Relaxed crystal structures

V4AlGeC2 (P-6m2), relaxed in PBEsol:
{"group": "P-6m2", "cell": {"a": 2.921, "c": 12.564}, "sites": [["V", "2g", 0, 0, 0.3428], ["V", "2h", "1/3", "2/3", 0.1695], ["Al", "1a", 0, 0, 0], ["Ge", "1d", "1/3", "2/3", 0.5], ["C", "2i", "2/3", "1/3", 0.2554]]}
